Relaxed structures: Pm-3m HoTl(111) on Fm-3m TaN(100)

5 cells of HoTl(111) on 12 of TaN(100), with [1-21] along [001]; the film is strained by −0.2% and −4.0% in the plane and +2.6% along its normal. The learned potential PET-MAD placed the film on the substrate, for up to three pairs of terminations. DFT then relaxed up to 6 Å on each side of the interface, with the rest of the substrate held and the rest of the film rigid, and the same atoms of each slab alone.

The interface (30 Ho, 72 N, 72 Ta and 30 Tl atoms), relaxed in r2SCAN+rVV10:
204
Lattice="6.2063 6.2063 0 -12.4126 6.2063 0 0 0 40.32" pbc="T T F"
N -3.381 3.003 7.268
N -0.277 3.003 7.268
N 2.826 3.003 7.268
N -9.587 6.106 7.268
N -6.484 6.106 7.268
N -3.381 6.106 7.268
N -0.277 6.106 7.268
N 2.826 6.106 7.268
N 5.929 6.106 7.268
N -6.484 9.209 7.268
N -3.381 9.209 7.268
N -0.277 9.209 7.268
Ta -1.831 1.448 7.629
Ta 1.272 1.448 7.629
Ta -8.037 4.551 7.629
Ta -4.934 4.551 7.629
Ta -1.831 4.551 7.629
Ta 1.273 4.551 7.629
Ta 4.376 4.551 7.629
Ta -8.037 7.654 7.629
Ta -4.934 7.654 7.629
Ta -1.831 7.654 7.629
Ta 1.273 7.654 7.629
Ta -4.934 10.757 7.629
Ta -3.341 3.025 9.555
Ta -0.238 3.025 9.555
Ta 2.865 3.025 9.555
Ta -9.547 6.128 9.555
Ta -6.444 6.128 9.555
Ta -3.341 6.128 9.555
Ta -0.238 6.128 9.555
Ta 2.865 6.128 9.555
Ta 5.969 6.128 9.555
Ta -6.444 9.231 9.555
Ta -3.341 9.231 9.555
Ta -0.238 9.231 9.555
N -1.789 1.476 9.806
N 1.314 1.476 9.806
N -7.995 4.58 9.806
N -4.892 4.58 9.806
N -1.789 4.58 9.806
N 1.314 4.58 9.806
N 4.418 4.58 9.806
N -7.995 7.683 9.806
N -4.892 7.683 9.806
N -1.789 7.683 9.806
N 1.314 7.683 9.806
N -4.892 10.786 9.806
N -3.404 3.011 11.809
N -0.301 3.011 11.809
N 2.802 3.011 11.809
N -9.61 6.114 11.809
N -6.507 6.114 11.809
N -3.404 6.114 11.809
N -0.301 6.114 11.809
N 2.802 6.114 11.809
N 5.906 6.114 11.809
N -6.507 9.217 11.809
N -3.404 9.217 11.809
N -0.301 9.217 11.809
Ta -1.844 1.462 12.021
Ta 1.259 1.462 12.021
Ta -8.05 4.565 12.021
Ta -4.947 4.565 12.021
Ta -1.844 4.565 12.021
Ta 1.259 4.565 12.021
Ta 4.362 4.565 12.021
Ta -8.05 7.668 12.021
Ta -4.947 7.668 12.021
Ta -1.844 7.668 12.021
Ta 1.259 7.668 12.021
Ta -4.947 10.771 12.021
Ta -3.224 2.903 14.033
Ta -0.107 3.17 14.015
Ta -6.281 6.038 14.001
Ta -0.104 6.023 14.014
Ta -3.303 6.228 14.018
Ta -9.445 6.254 14.007
Ta 2.908 6.287 14.028
Ta -3.164 9.138 14.015
Ta -9.377 9.182 14.006
Ta -0.181 9.326 14.017
Ta -6.397 9.39 14.006
Ta -6.251 12.236 13.998
N -1.534 1.458 14.127
N 1.358 1.531 14.229
N -7.971 4.635 14.234
N -1.803 4.599 14.187
N 4.414 4.691 14.213
N -4.896 7.77 14.182
N -4.655 10.753 14.227
N -4.723 4.538 14.3
N 1.536 4.581 14.299
N -1.601 7.63 14.263
N -7.788 7.673 14.257
N 1.273 7.727 14.254
N -0.284 3.136 16.23
N 6.062 6.101 16.209
N -3.433 6.229 16.234
N -6.483 9.312 16.225
Ta -1.748 1.464 16.266
N -3.235 3.083 16.251
N -6.305 6.127 16.25
N -0.07 6.096 16.297
N 2.908 6.111 16.256
N -9.544 6.212 16.28
N -9.392 9.198 16.299
N -3.176 9.193 16.261
N -0.194 9.185 16.313
Ta 1.292 1.596 16.43
Ta -7.926 4.653 16.442
Ta 4.465 4.656 16.44
Ta -1.802 4.75 16.394
Ta -4.929 7.796 16.385
Ta -4.797 10.732 16.42
Ta 1.421 4.531 16.532
Ta -4.808 4.56 16.545
Ta -1.716 7.546 16.497
Ta -7.876 7.617 16.478
Ta 1.42 7.695 16.491
Ta 0.009 0.186 18.391
N -1.669 1.513 18.401
Ta -9.339 5.997 18.445
Ta -6.229 9.265 18.444
Ta -3.333 2.823 18.502
Ta -0.042 3.008 18.455
Ta 2.867 3.091 18.525
Ta -6.362 3.183 18.511
N -1.681 4.46 18.465
N 4.581 4.704 18.53
Ta -3.186 6.028 18.457
Ta -6.33 6.051 18.496
Ta -0.161 6.158 18.515
Ta 2.868 6.248 18.477
N -4.806 7.549 18.506
Ta -3.494 9.258 18.465
N -7.976 4.455 18.626
N -10.788 7.69 18.599
N -7.888 7.728 18.654
N 1.216 7.7 18.713
N -1.766 7.752 18.681
N -4.835 10.951 18.658
N 1.386 4.642 18.824
N -4.707 4.538 18.875
Ho 4.93 4.952 20.788
Ho -8.044 7.882 21.001
Ho -1.987 8.143 20.985
Tl 0.514 1.48 21.136
Ho -4.41 4.267 21.223
Ho 1.501 4.591 21.177
Tl -7.273 4.976 21.221
Tl -1.467 5.262 21.181
Tl 2.94 7.546 21.197
Tl -4.99 9.081 21.174
Tl -10.01 5.41 22.533
Tl 0.288 7.667 23.119
Tl -1.298 2.949 23.161
Tl -5.059 6.676 23.18
Tl 3.709 3.843 23.375
Ho 1.546 1.767 24.107
Ho 3.116 6.829 24.149
Ho -5.693 9.588 24.105
Ho -7.115 4.369 24.184
Ho -2.099 5.799 24.193
Tl -7.859 7.311 25.108
Tl -4.14 3.547 25.194
Tl 0.827 4.82 25.157
Tl -2.955 8.6 25.275
Tl 5.855 6.064 25.435
Ho -1.254 2.734 26.393
Ho 3.711 3.975 26.393
Ho -9.943 5.216 26.393
Ho -4.978 6.458 26.393
Ho -0.012 7.699 26.393
Tl 1.643 1.907 27.497
Tl -7.046 4.389 27.497
Tl -2.081 5.63 27.497
Tl 2.884 6.872 27.497
Tl -5.805 9.354 27.497
Ho -4.182 3.531 28.636
Ho 0.783 4.772 28.636
Ho 5.748 6.013 28.636
Ho -7.906 7.254 28.636
Ho -2.941 8.496 28.636
Tl -1.312 2.678 29.726
Tl 3.653 3.919 29.726
Tl -10.001 5.161 29.726
Tl -5.036 6.402 29.726
Tl -0.071 7.643 29.726
Ho 1.558 1.825 30.919
Ho -7.131 4.307 30.919
Ho -2.166 5.548 30.919
Ho 2.799 6.79 30.919
Ho -5.889 9.272 30.919
Tl -4.241 3.472 32.302
Tl 0.724 4.713 32.302
Tl 5.689 5.954 32.302
Tl -7.965 7.196 32.302
Tl -3 8.437 32.302
Ho -1.367 2.624 32.927
Ho 3.598 3.865 32.927
Ho -10.056 5.106 32.927
Ho -5.091 6.347 32.927
Ho -0.126 7.589 32.927

The strained slab of Pm-3m HoTl(111) alone (30 Ho and 30 Tl atoms), relaxed in r2SCAN+rVV10:
60
Lattice="6.2063 6.2063 0 -12.4126 6.2063 0 0 0 25.6" pbc="T T F"
Tl 1.632 1.947 6.918
Tl -7.057 4.429 6.918
Tl -2.092 5.671 6.918
Tl 2.873 6.912 6.918
Tl -5.816 9.395 6.918
Ho -4.188 3.573 7.876
Ho 0.777 4.814 7.876
Ho 5.742 6.055 7.876
Ho -7.912 7.296 7.876
Ho -2.947 8.538 7.876
Tl -1.312 2.727 8.803
Tl 3.653 3.968 8.803
Tl -10.001 5.209 8.803
Tl -5.036 6.451 8.803
Tl -0.071 7.692 8.803
Ho 1.571 1.885 10.159
Ho -7.118 4.367 10.159
Ho -2.153 5.608 10.159
Ho 2.812 6.85 10.159
Ho -5.877 9.332 10.159
Tl -4.233 3.525 11.182
Tl 0.732 4.766 11.182
Tl 5.697 6.007 11.182
Tl -7.957 7.248 11.182
Tl -2.992 8.49 11.182
Ho -1.362 2.668 12.296
Ho 3.603 3.909 12.296
Ho -10.051 5.15 12.296
Ho -5.086 6.392 12.296
Ho -0.121 7.633 12.296
Tl 1.534 1.84 13.401
Tl -7.154 4.323 13.401
Tl -2.189 5.564 13.401
Tl 2.776 6.805 13.401
Tl -5.913 9.288 13.401
Ho -4.291 3.464 14.539
Ho 0.674 4.706 14.539
Ho 5.639 5.947 14.539
Ho -8.014 7.188 14.539
Ho -3.049 8.429 14.539
Tl -1.42 2.612 15.63
Tl 3.545 3.853 15.63
Tl -10.109 5.094 15.63
Tl -5.144 6.336 15.63
Tl -0.179 7.577 15.63
Ho 1.45 1.758 16.823
Ho -7.239 4.241 16.823
Ho -2.274 5.482 16.823
Ho 2.691 6.723 16.823
Ho -5.998 9.206 16.823
Tl -4.349 3.406 18.206
Tl 0.616 4.647 18.206
Tl 5.581 5.888 18.206
Tl -8.073 7.129 18.206
Tl -3.108 8.371 18.206
Ho -1.475 2.557 18.83
Ho 3.49 3.799 18.83
Ho -5.199 6.281 18.83
Ho -0.234 7.522 18.83
Ho -3.958 11.246 18.83

The interface (30 Ho, 72 N, 72 Ta and 30 Tl atoms), relaxed in r2SCAN+rVV10:
204
Lattice="6.2063 6.2063 0 -12.4126 6.2063 0 0 0 40.32" pbc="T T F"
N -3.381 3.003 7.185
N -0.277 3.003 7.185
N 2.826 3.003 7.185
N -9.587 6.106 7.185
N -6.484 6.106 7.185
N -3.381 6.106 7.185
N -0.277 6.106 7.185
N 2.826 6.106 7.185
N 5.929 6.106 7.185
N -6.484 9.209 7.185
N -3.381 9.209 7.185
N -0.277 9.209 7.185
Ta -1.831 1.448 7.546
Ta 1.272 1.448 7.546
Ta -8.037 4.551 7.546
Ta -4.934 4.551 7.546
Ta -1.831 4.551 7.546
Ta 1.273 4.551 7.546
Ta 4.376 4.551 7.546
Ta -8.037 7.654 7.546
Ta -4.934 7.654 7.546
Ta -1.831 7.654 7.546
Ta 1.273 7.654 7.546
Ta -4.934 10.757 7.546
Ta -3.341 3.025 9.471
Ta -0.238 3.025 9.471
Ta 2.865 3.025 9.471
Ta -9.547 6.128 9.471
Ta -6.444 6.128 9.471
Ta -3.341 6.128 9.471
Ta -0.238 6.128 9.471
Ta 2.865 6.128 9.471
Ta 5.969 6.128 9.471
Ta -6.444 9.231 9.471
Ta -3.341 9.231 9.471
Ta -0.238 9.231 9.471
N -1.789 1.476 9.723
N 1.314 1.476 9.723
N -7.995 4.58 9.723
N -4.892 4.58 9.723
N -1.789 4.58 9.723
N 1.314 4.58 9.723
N 4.418 4.58 9.723
N -7.995 7.683 9.723
N -4.892 7.683 9.723
N -1.789 7.683 9.723
N 1.314 7.683 9.723
N -4.892 10.786 9.723
N -3.404 3.011 11.726
N -0.301 3.011 11.726
N 2.802 3.011 11.726
N -9.61 6.114 11.726
N -6.507 6.114 11.726
N -3.404 6.114 11.726
N -0.301 6.114 11.726
N 2.802 6.114 11.726
N 5.906 6.114 11.726
N -6.507 9.217 11.726
N -3.404 9.217 11.726
N -0.301 9.217 11.726
Ta -1.844 1.462 11.937
Ta 1.259 1.462 11.937
Ta -8.05 4.565 11.937
Ta -4.947 4.565 11.937
Ta -1.844 4.565 11.937
Ta 1.259 4.565 11.937
Ta 4.362 4.565 11.937
Ta -8.05 7.668 11.937
Ta -4.947 7.668 11.937
Ta -1.844 7.668 11.937
Ta 1.259 7.668 11.937
Ta -4.947 10.771 11.937
Ta -3.184 2.96 13.939
Ta -6.346 3.208 13.924
Ta -0.124 3.203 13.922
Ta -0.067 6.049 13.931
Ta -6.301 6.082 13.93
Ta -9.433 6.307 13.919
Ta -3.253 6.319 13.943
Ta 2.95 6.289 13.919
Ta -3.189 9.138 13.944
Ta -9.412 9.16 13.927
Ta -6.367 9.41 13.925
Ta -6.319 12.218 13.953
N -1.547 1.489 14.096
N 1.309 1.524 14.122
N -4.654 4.616 14.121
N -1.776 4.665 14.145
N -1.531 7.699 14.108
N 1.329 7.767 14.145
N -4.638 10.801 14.113
N -7.986 4.647 14.151
N 1.549 4.6 14.182
N 4.395 4.638 14.168
N -7.773 7.726 14.17
N -4.898 7.776 14.162
N -0.099 6.019 16.128
N -6.412 6.153 16.136
Ta -1.584 1.531 16.248
N 2.919 2.924 16.179
N -3.302 2.999 16.197
N -0.127 3.204 16.156
N 5.966 6.021 16.168
N -9.425 6.247 16.164
N -3.321 6.284 16.18
N 2.95 6.279 16.168
N -3.261 9.18 16.186
N -0.126 9.297 16.177
N -6.445 9.412 16.166
Ta 1.257 1.476 16.32
Ta -4.797 4.654 16.3
Ta -1.601 7.666 16.286
Ta -4.795 10.828 16.278
Ta -7.975 4.596 16.387
Ta -1.79 4.643 16.37
Ta 1.537 4.589 16.428
Ta 4.297 4.617 16.431
Ta 1.309 7.664 16.381
Ta -7.84 7.773 16.409
Ta -4.959 7.795 16.407
Ta -0.197 2.9 18.337
Ta -6.233 6.048 18.35
Ta -9.623 6.06 18.331
Ta -0.29 6.291 18.331
Ta -0.105 0.083 18.362
N -1.802 1.494 18.398
Ta 2.875 3.04 18.411
Ta -3.135 3.239 18.378
Ta -3.13 6.065 18.39
Ta 2.928 6.199 18.399
N -1.773 7.812 18.443
Ta -6.244 9.186 18.391
Ta -3.136 9.4 18.388
Ta -0.288 9.428 18.39
N -4.739 4.556 18.486
N 4.535 4.606 18.549
N -7.937 7.648 18.536
N 1.383 7.836 18.511
N -4.897 10.78 18.465
N 1.446 1.51 18.584
N -1.527 4.593 18.625
N 1.301 4.615 18.578
N -4.671 7.69 18.56
N -7.94 4.796 18.654
Ho 0.644 4.554 20.746
Ho -8.008 7.013 20.721
Ho 4.777 4.791 20.766
Ho -4.449 7.632 20.84
Ho 1.322 8.052 20.785
Tl -1.708 1.978 21.129
Tl -5.63 4.903 21.202
Tl -1.434 6.884 21.186
Tl -4.274 10.771 21.191
Tl 2.853 2.994 22.008
Ho 0.763 0.844 22.482
Ho -2.889 4.536 22.563
Ho -1.715 9.599 22.574
Ho 2.616 6.136 23.036
Ho -6.365 8.874 23.069
Tl 0.083 3.891 23.819
Tl -8.583 6.346 23.815
Tl -4.937 2.645 23.963
Tl -3.621 7.538 23.971
Tl 5.232 5.307 24.203
Ho -5.766 5.548 24.88
Ho -0.723 6.7 24.863
Ho -1.934 1.97 25.134
Ho 2.942 3 25.07
Ho -4.299 10.543 25.119
Tl 0.898 0.965 26.188
Tl -2.826 4.689 26.188
Tl 2.139 5.93 26.188
Tl -6.549 8.413 26.188
Tl -1.584 9.654 26.188
Ho -4.894 2.62 27.293
Ho 0.071 3.861 27.293
Ho 5.036 5.102 27.293
Ho -8.618 6.344 27.293
Ho -3.653 7.585 27.293
Tl -2.025 1.765 28.444
Tl 2.94 3.006 28.444
Tl -5.749 5.489 28.444
Tl -0.784 6.73 28.444
Tl -4.508 10.454 28.444
Ho 0.856 0.921 29.535
Ho -2.868 4.645 29.535
Ho 2.097 5.886 29.535
Ho -6.592 8.369 29.535
Ho -1.627 9.61 29.535
Tl -4.95 2.562 30.898
Tl 0.015 3.803 30.898
Tl 4.98 5.045 30.898
Tl -8.674 6.286 30.898
Tl -3.709 7.527 30.898
Ho -2.071 1.714 31.854
Ho 2.894 2.956 31.854
Ho -5.795 5.438 31.854
Ho -0.83 6.68 31.854
Ho -4.553 10.403 31.854
Tl 0.798 0.86 32.821
Tl -2.926 4.583 32.821
Tl 2.039 5.825 32.821
Tl -6.65 8.307 32.821
Tl -1.685 9.548 32.821

The strained slab of Pm-3m HoTl(111) alone (30 Ho and 30 Tl atoms), relaxed in r2SCAN+rVV10:
60
Lattice="6.2063 6.2063 0 -12.4126 6.2063 0 0 0 25.6" pbc="T T F"
Ho -4.964 2.671 6.876
Ho -0.001 3.91 6.873
Ho 4.967 5.153 6.875
Ho -8.688 6.393 6.873
Ho -3.724 7.635 6.876
Tl -2.101 1.811 7.403
Tl 2.864 3.054 7.398
Tl -5.825 5.536 7.402
Tl -0.859 6.777 7.4
Tl -4.583 10.501 7.402
Ho 0.811 0.995 8.796
Ho -2.913 4.718 8.797
Ho 2.05 5.956 8.796
Ho -6.64 8.442 8.796
Ho -1.674 9.682 8.797
Tl -5.01 2.614 10.008
Tl -0.045 3.856 10.008
Tl 4.92 5.098 10.008
Tl -8.734 6.339 10.008
Tl -3.77 7.58 10.008
Ho -2.131 1.768 11.066
Ho 2.834 3.01 11.066
Ho -5.855 5.492 11.066
Ho -0.89 6.734 11.066
Ho -4.614 10.458 11.066
Tl 0.718 0.897 12.202
Tl -3.006 4.621 12.202
Tl 1.959 5.862 12.202
Tl -6.729 8.344 12.202
Tl -1.764 9.586 12.202
Ho -5.074 2.552 13.307
Ho -0.109 3.793 13.307
Ho 4.856 5.034 13.307
Ho -8.798 6.276 13.307
Ho -3.833 7.517 13.307
Tl -2.205 1.697 14.458
Tl 2.76 2.938 14.458
Tl -5.929 5.421 14.458
Tl -0.964 6.662 14.458
Tl -4.687 10.386 14.458
Ho 0.676 0.853 15.55
Ho -3.048 4.577 15.55
Ho 1.917 5.818 15.55
Ho -6.772 8.301 15.55
Ho -1.807 9.542 15.55
Tl -0.165 3.735 16.912
Tl 4.8 4.977 16.912
Tl -8.854 6.218 16.912
Tl -3.889 7.459 16.912
Tl 1.076 8.7 16.912
Ho -2.251 1.646 17.868
Ho 2.714 2.888 17.868
Ho -5.974 5.37 17.868
Ho -1.009 6.612 17.868
Ho -4.733 10.335 17.868
Tl 0.618 0.792 18.835
Tl -3.106 4.515 18.835
Tl 1.859 5.757 18.835
Tl -6.83 8.239 18.835
Tl -1.864 9.48 18.835
